Relaxed structures: amorphous Sb39Ge21Te40

A learned potential made each cell by melting and quenching, and DFT then relaxed it at 0 K.

A cell of the glass, with its volume free (Ge21Sb38Te39), relaxed in r2SCAN+rVV10:
98
Lattice="14.7677 0 0 0 14.7677 0 0 0 14.7677" pbc="T T T"
Te 12.577 4.254 0.008
Te 0.399 0.805 0.121
Sb 0.041 7.239 0.322
Ge 1.114 9.8 0.314
Ge 9.546 13.394 0.401
Sb 7.996 2.542 0.48
Sb 0.402 3.579 0.801
Te 4.442 12.403 0.777
Te 4.002 7.572 0.921
Sb 8.194 8.774 1.328
Sb 6.479 6.418 1.672
Sb 10.137 6.613 1.759
Sb 2.637 0.528 1.87
Sb 12.567 8.225 1.853
Te 11.156 0.844 2.018
Ge 2.496 11.092 1.968
Te 10.474 11.397 1.994
Te 5.905 2.859 2.371
Sb 13.443 12.671 2.432
Ge 1.934 6.186 3.221
Te 7.683 13.444 3.155
Sb 1.451 13.121 3.343
Ge 14.529 3.242 3.35
Sb 4.206 9.643 3.427
Sb 5.512 0.352 3.805
Sb 14.224 10.214 3.783
Ge 9.397 0.507 4.003
Ge 12.47 2.041 3.988
Ge 8.514 2.896 4.243
Te 14.246 5.641 4.279
Sb 1.905 1.94 4.384
Te 3.383 4.298 4.628
Te 9.811 8.481 4.784
Te 2.439 8.162 5.024
Te 4.11 11.901 5.328
Te 13.256 14.611 5.274
Te 7.182 5.572 5.358
Te 10.909 3.481 5.574
Sb 12.571 8.608 5.558
Sb 6.53 10.576 5.808
Te 7.011 1.384 6.039
Ge 10.732 14.424 6.026
Te 0.068 11.592 6.288
Te 10.305 11.861 6.27
Ge 9.302 6.627 6.602
Sb 5.327 8.058 6.949
Ge 5.884 3.804 7.029
Sb 14.277 2.995 7.146
Ge 12.526 10.735 7.227
Sb 0.844 0.397 7.298
Sb 11.835 6.525 7.903
Te 6.841 12.404 8.033
Te 0.307 8.489 8.196
Sb 1.737 4.2 8.446
Sb 10.621 0.756 8.547
Te 3.562 0.866 8.467
Te 7.778 7.944 8.513
Ge 4.055 12.602 8.596
Te 8.156 3.472 8.672
Ge 12.552 2.566 9.117
Te 4.089 9.57 9.106
Te 12.159 13.312 9.366
Ge 13.202 10.006 9.605
Te 6.935 1.107 9.729
Te 4.863 5.14 9.72
Ge 0.765 6.392 9.677
Ge 14.531 14.341 9.658
Te 10.958 8.432 9.779
Sb 11.29 4.757 10.051
Sb 6.572 10.382 10.217
Te 1.034 12.125 10.24
Ge 7.397 5.894 10.463
Ge 1.483 3.116 10.91
Sb 3.148 1.081 11.245
Sb 13.964 1.695 11.233
Sb 3.044 6.876 11.181
Te 5.066 12.824 11.229
Sb 13.763 5.487 11.499
Ge 9.297 12.657 11.486
Ge 8.334 0.242 11.849
Sb 5.405 2.768 11.869
Te 9.824 2.384 12.145
Te 6.331 7.942 12.204
Te 13.667 8.082 12.573
Sb 2.495 12.665 12.642
Sb 2.535 9.782 12.81
Sb 1.876 4.882 12.887
Te 11.402 13.296 13.07
Sb 8.887 8.85 13.26
Sb 12.087 1.542 13.644
Te 6.415 0.661 13.746
Te 9.835 6.021 13.686
Te 7.873 11.804 13.656
Sb 7.068 5.026 13.942
Sb 5.059 9.862 14.228
Te 4 3.683 14.328
Sb 14.117 11.705 14.522
Sb 11.731 10.055 14.599

A cell of the glass, with its volume free (Ge21Sb40Te41), relaxed in r2SCAN+rVV10:
102
Lattice="14.9163 0 0 0 14.9163 0 0 0 14.9163" pbc="T T T"
Sb 7.226 7.336 0.145
Te 11.552 10.062 0.45
Te 4.387 9.877 0.594
Ge 2.682 4.021 0.767
Ge 6.627 14.757 0.894
Sb 9.333 4.028 1.107
Te 13.544 14.357 1.215
Te 5.335 4.074 1.349
Ge 8.658 11.144 1.35
Sb 2.279 1.391 1.444
Ge 3.309 7.645 1.528
Ge 0.651 10.401 1.701
Sb 11.526 7.259 1.989
Sb 12.094 4.266 2.141
Te 6.353 12.454 2.239
Sb 2.512 12.185 2.395
Sb 13.198 11.429 2.511
Sb 11.315 0.684 2.696
Te 8.107 1.389 2.76
Ge 1.292 8.291 2.876
Sb 5.224 6.406 3.008
Ge 1.686 4.491 3.095
Te 7.65 9.268 3.126
Sb 14.582 6.213 3.205
Te 4.237 0.629 3.388
Te 0.486 2.135 3.508
Te 10.294 13.003 3.467
Ge 9.398 7.436 3.666
Ge 5.959 2.78 3.839
Sb 8.434 4.913 3.823
Sb 0.567 13.197 4.332
Te 4.053 10.434 4.372
Sb 7.776 13.849 4.486
Te 13.038 9.653 4.848
Te 3.487 5.164 4.926
Te 10.884 3.986 4.985
Ge 1.99 9.036 5.147
Sb 12.157 14.768 5.385
Ge 0.349 10.829 5.606
Ge 14.233 7.017 5.813
Sb 2.898 1.404 5.92
Te 8.567 11.325 5.938
Te 10.058 8.008 6.194
Sb 9.527 0.642 6.381
Ge 11.895 6.078 6.442
Te 2.546 13.557 6.392
Te 5.801 1.327 6.61
Te 5.906 7.877 6.573
Te 13.855 1.795 6.774
Te 0.743 5.037 7.118
Te 7.372 4.661 7.15
Sb 5.78 10.658 7.18
Ge 8.075 7.078 7.906
Sb 2.334 7.975 7.949
Te 12.596 12.666 8.027
Sb 8.996 13.249 8.058
Sb 6.103 13.809 8.105
Sb 0.45 11.613 8.202
Sb 10.56 2.705 8.338
Ge 13.764 14.894 8.719
Te 14.656 8.798 8.801
Te 11.347 5.61 8.943
Te 3.323 10.451 8.936
Te 2.699 0.985 9.331
Sb 7.865 2.946 9.392
Te 4.288 4.525 9.702
Sb 14.683 5.74 9.663
Te 7.415 10.66 9.683
Ge 12.169 1.294 10.037
Ge 0.824 14.145 10.154
Ge 8.379 8.249 10.342
Ge 5.759 0.306 10.439
Sb 2.485 6.506 10.558
Te 8.606 0.055 10.909
Sb 14.021 3.062 10.878
Te 5.889 7.773 11.117
Sb 2.686 2.934 11.381
Te 10.668 11.571 11.39
Te 8.687 4.707 11.529
Te 4.879 12.907 11.602
Te 12.745 7.727 11.839
Ge 8.042 12.547 12.183
Ge 12.46 0.221 12.298
Sb 0.183 0.768 12.402
Sb 12.152 4.321 12.636
Te 14.726 11.9 12.565
Sb 10.08 9.078 12.656
Sb 6.243 5.56 12.839
Sb 3.506 9.187 12.885
Te 4.726 1.975 13.22
Sb 8.72 1.707 13.31
Sb 12.139 12.751 13.619
Te 7.517 9.989 13.907
Te 2.963 6.568 13.998
Sb 0.745 9.703 14.036
Sb 4.272 14.216 14.023
Sb 11.476 1.918 14.081
Sb 13.55 7.694 14.455
Sb 9.909 6.465 14.621
Te 8.95 13.968 14.562
Te 14.08 4.689 14.659
Sb 1.35 13.924 14.768

A cell of the glass, with its volume free (Ge21Sb38Te39), relaxed in r2SCAN+rVV10:
98
Lattice="14.714 0 0 0 14.714 0 0 0 14.714" pbc="T T T"
Sb 5.041 1.938 0.086
Te 7.506 9.501 0.182
Sb 10.822 0.035 0.274
Ge 12.522 6.085 0.294
Sb 3.117 14.523 0.793
Sb 12.136 11.554 1.065
Te 7.525 14.279 1.142
Te 13.209 3.725 1.19
Sb 2.714 9.838 1.17
Ge 5.257 12.947 1.216
Sb 14.542 13.02 1.226
Te 5.372 6 1.518
Sb 8.761 7.278 1.519
Ge 0.634 8.188 1.699
Sb 10.76 2.459 1.965
Ge 11.447 7.579 2.025
Ge 13.162 9.404 2.227
Ge 2.549 4.089 2.405
Te 0.973 1.951 2.854
Te 8.949 11.445 2.98
Sb 7.05 3.21 3.459
Sb 1.293 6.272 3.522
Sb 5.377 11.49 3.494
Sb 3.908 7.573 3.614
Sb 2.436 11.598 3.559
Sb 8.041 0.488 3.755
Sb 11.336 12.655 3.841
Sb 3.413 0.768 4.035
Te 7.662 7.64 4.074
Te 11.467 6.268 4.315
Te 11.959 1.231 4.421
Sb 4.347 3.48 4.451
Sb 13.728 3.353 4.731
Te 13.039 10.333 4.69
Sb 9.652 9.443 4.926
Ge 13.659 7.623 5.034
Te 5.892 13.818 5.099
Te 1.993 9.486 5.41
Te 8.409 3.964 5.823
Sb 0.346 13.121 5.803
Te 4.777 6.269 5.96
Ge 1.984 0.408 6.296
Te 10.235 13.311 6.568
Ge 0.334 2.18 6.733
Sb 8.232 11.324 6.701
Te 5.6 8.972 7.007
Te 11.961 4.259 7.107
Ge 1.994 11.426 7.143
Te 1.637 4.39 7.311
Te 9.475 7.509 7.606
Te 13.63 7.913 7.701
Sb 4.601 12.109 7.698
Sb 9.434 2.123 7.979
Ge 14.053 5.393 8.145
Ge 7.225 5.81 8.238
Sb 13.464 13.372 8.21
Te 6.804 1.015 8.53
Te 3.328 14.634 8.562
Te 13.498 1.426 8.71
Ge 9.231 9.872 8.734
Te 4.87 3.96 9.156
Ge 11.147 6.127 9.285
Te 2.28 7.32 9.418
Ge 4.653 8.409 9.428
Sb 1.216 10.691 9.629
Te 11.639 10.377 9.654
Ge 7.85 13.457 9.687
Te 9.029 4.379 9.801
Sb 0.945 13.525 10.105
Ge 6.757 7.361 10.329
Te 4.02 10.887 10.286
Te 10.122 0.016 10.368
Sb 1.444 3.429 10.565
Ge 6.561 2.621 10.783
Te 14.053 5.367 10.773
Te 7.68 9.829 10.833
Sb 3.483 5.421 11.176
Te 10.406 7.268 11.775
Te 11.792 3.053 11.945
Sb 10.658 11.682 11.97
Te 13.248 12.967 11.977
Sb 4.663 1.033 12.057
Te 6.8 13.832 12.326
Te 6.754 5.955 12.554
Sb 14.367 9.477 12.736
Sb 9.482 1.644 12.878
Te 3.523 8.527 12.994
Sb 2.787 13.013 12.993
Te 1.364 2.367 13.185
Ge 10.998 5.212 13.275
Sb 5.276 11.618 13.568
Sb 11.62 9.52 13.679
Sb 13.527 0.238 13.987
Sb 0.238 6.946 14.094
Ge 5.675 7.695 14.182
Ge 1.081 11.295 14.296
Sb 3.219 4.162 14.458
Te 9.016 4.153 14.641

A cell of the glass, with its volume free (Ge21Sb40Te41), relaxed in r2SCAN+rVV10:
102
Lattice="14.9498 0 0 0 14.9498 0 0 0 14.9498" pbc="T T T"
Sb 2.978 11.08 0.549
Te 11.883 0.742 0.588
Sb 3.32 3.596 0.616
Sb 13.257 7.059 0.645
Te 14.322 12.573 1.028
Sb 0.919 5.114 1.13
Te 5.092 5.881 1.167
Te 8.142 14.596 1.221
Ge 13.926 2.535 1.296
Sb 9.355 3.287 1.346
Te 9.335 6.123 1.268
Ge 6.841 8.597 1.358
Sb 11.62 9.494 1.76
Sb 2.502 7.368 2.016
Sb 8.875 10.43 2.105
Te 14.877 8.987 2.199
Sb 1.617 14.775 2.252
Te 4.681 9.908 2.479
Ge 11.658 6.022 2.561
Ge 12.384 13.646 2.702
Sb 4.883 13.291 2.929
Sb 5.373 1.213 2.999
Te 11.648 3.437 3.214
Te 14.237 0.409 3.744
Te 2.754 2.024 3.763
Sb 7.521 12.619 3.999
Te 11.988 11.537 4.544
Te 0.102 5.609 4.565
Ge 14.107 8.107 4.595
Te 0.917 11.953 4.596
Te 10.44 0.363 4.69
Sb 11.439 7.663 4.685
Te 7.815 3.617 4.925
Te 7.61 8.067 5.029
Te 4.484 5.333 5.198
Ge 6.379 1.444 5.441
Sb 3.585 12.67 5.449
Sb 2.744 8.66 5.748
Ge 10.295 2.957 5.775
Sb 6.786 10.601 5.95
Sb 7.965 14.414 6.302
Sb 2.426 0.211 6.426
Sb 0.252 9.87 6.419
Sb 11.961 13.67 6.475
Sb 2.048 6.001 6.571
Sb 11.976 5.619 6.731
Ge 5.962 6.95 6.786
Te 11.128 9.524 7.165
Ge 4.654 1.553 7.264
Te 13.801 1.328 7.485
Ge 8.869 10.802 7.674
Sb 4.558 8.969 8.012
Te 6.096 13.088 8.144
Sb 7.265 4.99 8.18
Sb 4.421 4.027 8.304
Sb 14.097 6.999 8.301
Te 9.149 1.856 8.418
Sb 10.13 7.11 8.443
Sb 1.025 3.039 8.495
Te 10.021 13.025 8.529
Te 1.859 13.155 8.546
Ge 5.314 0.342 9.299
Sb 11.867 2.643 9.382
Te 7.923 9.46 9.69
Ge 14.332 14.521 9.664
Te 3.525 7.141 9.996
Ge 12.186 7.989 9.957
Te 14.47 4.846 10.087
Sb 1.327 8.881 10.212
Ge 7.38 1.37 10.33
Sb 12.563 10.62 10.265
Te 1.047 1.441 10.829
Sb 3.276 14.196 10.816
Sb 7.428 5.945 10.996
Te 4.176 3.257 11.066
Te 10.099 4.927 11.075
Te 12.016 0.637 11.233
Te 4.849 11.665 11.169
Sb 9.902 10.857 11.415
Ge 6.709 3.447 11.575
Ge 2.698 10.256 12.085
Te 8.384 14.646 12.075
Sb 11.965 6.795 12.362
Te 0.864 12.208 12.483
Ge 13.979 10.265 12.614
Sb 0.353 7.917 12.792
Te 10.156 8.734 13.274
Te 1.97 4.852 13.405
Sb 4.506 6.967 13.474
Te 11.21 12.739 13.601
Sb 10.743 2.676 13.726
Te 6.471 9.13 13.68
Te 4.404 14.857 13.942
Ge 6.899 0.554 14.033
Te 13.179 4.019 13.968
Sb 5.313 11.996 14.006
Ge 13.758 14.405 13.966
Te 6.857 3.166 14.194
Ge 2.551 8.612 14.418
Ge 12.689 10.877 14.673
Te 0.983 1.18 14.76
Sb 8.554 12.113 14.78

A cell of the glass, with its volume free (Ge21Sb38Te39), relaxed in r2SCAN+rVV10:
98
Lattice="14.6525 0 0 0 14.6525 0 0 0 14.6525" pbc="T T T"
Ge 13.26 12.402 0.413
Sb 11.019 8.981 0.575
Sb 8.46 3.323 0.834
Sb 2.868 6.217 0.879
Te 10.699 12.172 0.944
Te 6.89 0.948 1.036
Te 5.201 4.594 0.988
Sb 13.892 0.245 1.234
Ge 4.281 1.988 1.325
Te 10.995 2.053 1.321
Te 6.188 11.574 1.412
Sb 12.598 4.47 1.556
Sb 13.706 8.102 1.593
Te 0.612 3.365 1.698
Ge 3.747 10.533 1.919
Te 1.897 14.215 1.918
Sb 0.078 10.8 2.002
Te 7.108 7.679 2.33
Te 3.298 8.134 2.935
Sb 8.417 10.146 2.862
Sb 9.581 6.336 3.466
Te 8.052 3.791 3.661
Sb 11.758 12.131 3.732
Sb 12.61 0.263 3.875
Te 4.52 1.988 4.03
Te 11.011 8.943 4.123
Te 8.518 0.116 4.181
Sb 5.787 13.065 4.229
Te 3.324 11.441 4.348
Te 12.136 4.844 4.441
Sb 0.323 2.628 4.457
Sb 2.701 4.364 4.609
Sb 2.028 0.231 4.67
Ge 10.363 2.766 5.058
Sb 5.651 5.795 5.122
Sb 7.337 10.899 5.442
Te 14.311 13.24 5.387
Ge 8.256 6.418 5.847
Te 0.113 8.468 5.843
Sb 9.649 12.699 5.752
Ge 7.309 1.384 6.323
Ge 1.843 6.493 6.301
Te 4.171 7.854 6.588
Ge 11.039 8.761 6.731
Te 5.281 14.253 6.802
Te 9.471 4.425 7.117
Sb 12.945 6.875 7.282
Te 13.937 2.448 7.417
Sb 2.956 3.333 7.446
Te 12.047 11.085 7.452
Sb 5.727 4.113 7.574
Te 11.576 0.988 7.709
Sb 8.558 8.414 7.7
Te 2.497 12.253 7.782
Te 8.708 0.181 8.476
Ge 1.719 5.437 8.593
Sb 5.706 6.714 8.944
Sb 0.759 10.262 8.958
Ge 6.581 13.179 9.097
Te 13.703 13.625 9.326
Sb 10 6.7 9.593
Sb 8.038 10.84 9.692
Ge 10.716 11.015 9.727
Sb 2.799 1.303 9.891
Ge 0.166 1.591 9.9
Te 13.593 7.827 9.927
Sb 8.646 2.832 9.997
Te 5.942 2.064 10.1
Ge 0.199 4.115 10.188
Sb 3.804 13.026 10.248
Sb 3.368 6.278 10.54
Te 4.761 10.128 10.466
Ge 2.452 8.872 10.614
Ge 11.217 8.817 10.852
Ge 11.729 1.664 10.954
Te 12.309 4.438 11.054
Te 7.815 5.647 11.064
Sb 0.776 12.187 11.184
Sb 11.53 13.134 11.178
Te 7.959 12.918 11.845
Te 9.554 2.039 12.61
Sb 5.386 3.528 12.636
Te 1.302 4.648 12.586
Te 13.945 1.139 12.662
Sb 2.889 2.1 12.711
Ge 13.218 11.665 12.704
Ge 6.465 0.887 12.933
Ge 12.403 9.347 12.963
Ge 1.874 9.024 13.057
Te 8.445 9.448 13.127
Sb 5.937 11.253 13.084
Te 4.277 13.867 13.331
Ge 13.492 3.689 13.417
Sb 14.312 7.525 13.493
Te 4.196 7.884 13.672
Sb 7.718 6.939 14.098
Te 10.425 6.166 14.407
Sb 2.023 11.273 14.552

A cell of the glass, with its volume free (Ge21Sb40Te41), relaxed in r2SCAN+rVV10:
102
Lattice="14.9907 0 0 0 14.9907 0 0 0 14.9907" pbc="T T T"
Te 1.602 3.514 0.108
Te 12.651 4.506 0.064
Te 6.544 2.383 0.189
Sb 5.8 6.054 0.302
Te 14.608 11.166 0.256
Te 8.493 5.368 0.599
Te 11.506 8.933 0.645
Te 0.932 7.473 0.777
Sb 14.262 0.126 0.945
Ge 4.18 0.922 1.046
Sb 10.763 12.808 0.979
Ge 14.276 2.818 1.242
Sb 2.57 12.15 1.16
Sb 5.65 8.832 1.258
Sb 8.596 14.737 1.384
Te 5.265 13.417 1.53
Ge 9.614 7.474 1.676
Te 10.481 1.806 2.001
Sb 3.264 4.072 2.424
Te 1.567 0.089 2.55
Ge 12.073 14.655 2.516
Sb 14.857 9.718 2.725
Ge 7.849 8.777 2.825
Ge 2.171 6.485 2.858
Ge 3.846 8.262 3.168
Te 9.032 11.062 3.372
Te 14.202 3.636 3.677
Te 11.025 6.499 3.684
Sb 2.497 10.573 3.667
Sb 11.653 9.803 3.807
Sb 7.82 3.784 3.896
Te 13.461 12.078 3.884
Te 5.176 1.099 4.178
Sb 1.676 2.493 4.389
Sb 0.296 6.6 4.802
Te 8.756 14.326 4.916
Sb 5.171 3.915 5.046
Ge 7.404 7.89 5.116
Ge 11.407 14.696 5.052
Sb 4.871 7.144 5.352
Te 5.453 12.343 5.387
Ge 8.624 1.845 5.581
Sb 9.059 5.799 5.618
Sb 1.407 13.321 5.628
Ge 3.9 14.432 5.772
Te 11.263 2.276 5.897
Te 14.637 0.467 6.188
Te 1.756 4.828 6.492
Sb 0.945 8.868 6.577
Te 11.925 9.268 6.652
Te 8.051 9.901 6.672
Ge 3.581 8.809 7.028
Sb 13.786 11.281 7.15
Te 11.453 13.214 7.393
Te 13.001 5.551 7.539
Te 7.38 1.375 7.819
Sb 4.589 11.187 7.803
Sb 5.322 3.289 7.947
Te 3.845 0.054 8.344
Sb 0.733 1.955 8.395
Te 6.978 5.543 8.424
Sb 2.176 12.742 8.397
Sb 0.579 6.816 8.764
Sb 10.985 2.229 8.904
Ge 13.446 3.334 8.918
Te 3.695 7.322 9.207
Sb 7.933 8.882 9.337
Sb 11.25 6.912 9.423
Sb 11.93 14.641 9.814
Te 9.97 10.754 9.921
Te 13.862 10.851 10.007
Ge 13.556 8.225 10.07
Sb 14.783 14.923 10.232
Te 6.48 12.878 10.499
Sb 3.314 9.793 10.619
Te 2.517 3.69 10.678
Ge 6.027 10.265 10.751
Te 6.233 2.39 11.067
Sb 7.602 4.873 11.123
Ge 13.896 4.13 11.187
Ge 9.068 12.911 11.296
Ge 0.869 5.655 11.374
Te 10.231 2.694 11.87
Sb 11.663 5.375 11.94
Sb 14.61 1.831 12.394
Te 5.518 6.482 12.435
Te 2.194 12.364 12.408
Te 9.26 7.761 12.521
Te 13.346 7.965 12.695
Ge 0.491 10.162 12.847
Sb 4.32 3.211 12.963
Ge 10.991 9.755 12.98
Sb 2.631 8.345 13.107
Sb 7.001 9.389 13.148
Te 3.51 0.47 13.259
Te 11.932 13.582 13.393
Sb 5.847 13.556 13.483
Sb 8.035 0.536 13.639
Sb 12.051 1.409 13.661
Te 8.542 11.698 13.73
Ge -0.001 5.591 14.04
Sb 3.952 10.757 14.029
